Relaxed structures: HfSeN2S

In HfSeN2S, every Hf atom was replaced by Ti or Sn. Each began in the structure of HfSeN2S, and the atoms and the lattice relaxed within its symmetry.

HfSeN2S (I-4m2), unstable to distortion according to a learned potential, relaxed in PBEsol (Quantum ESPRESSO):
{"group": "I-4m2", "cell": {"a": 3.605, "c": 11.847}, "sites": [["Hf", "2c", 0, 0.5, 0.25], ["N", "4e", 0, 0, 0.334], ["S", "2a", 0, 0, 0], ["Se", "2b", 0, 0, 0.5]]}

TiSeN2S (I-4m2), held on the lattice of HfSeN2S, relaxed in PBEsol (Quantum ESPRESSO):
{"group": "I-4m2", "cell": {"a": 3.605, "c": 11.847}, "sites": [["N", "4e", 0, 0, 0.3234], ["S", "2a", 0, 0, 0], ["Se", "2b", 0, 0, 0.5], ["Ti", "2c", 0, 0.5, 0.25]]}
